Relaxed point defects in Sm5Pd2Sb (I4/mcm)

Each is one defect in a periodic cell, named by the atoms that it adds and removes. Nearby atoms may have rearranged, and its site needn't be the most stable one. Unless it was free, the lattice is the bulk crystal's, which may come from another functional.

One interstitial H atom (HPd4Sb2Sm10), relaxed in r2SCAN with the lattice free:
17
Lattice="-7.9806 0 -0.0001 0 -7.9806 0 11.9708 11.9708 6.8183" pbc="T T T"
Pd -2.909 -6.918 0.02
Sm -3.985 -4.003 0.006
Pd -5.06 -1.088 0.02
Sm 0.006 -0.013 0.006
Sm 1.241 -2.768 1.923
Sm -2.738 -1.26 1.943
Sm 2.749 1.234 1.943
Sm -1.229 2.742 1.923
Sb 0.006 -0.013 3.415
H 3.996 -0.013 3.415
Sb 3.996 3.977 3.415
Sm 5.243 1.234 4.887
Sm 1.241 2.742 4.907
Sm 6.751 5.213 4.907
Sm 2.749 6.721 4.887
Pd 5.071 6.892 6.81
Pd 10.901 9.043 6.81
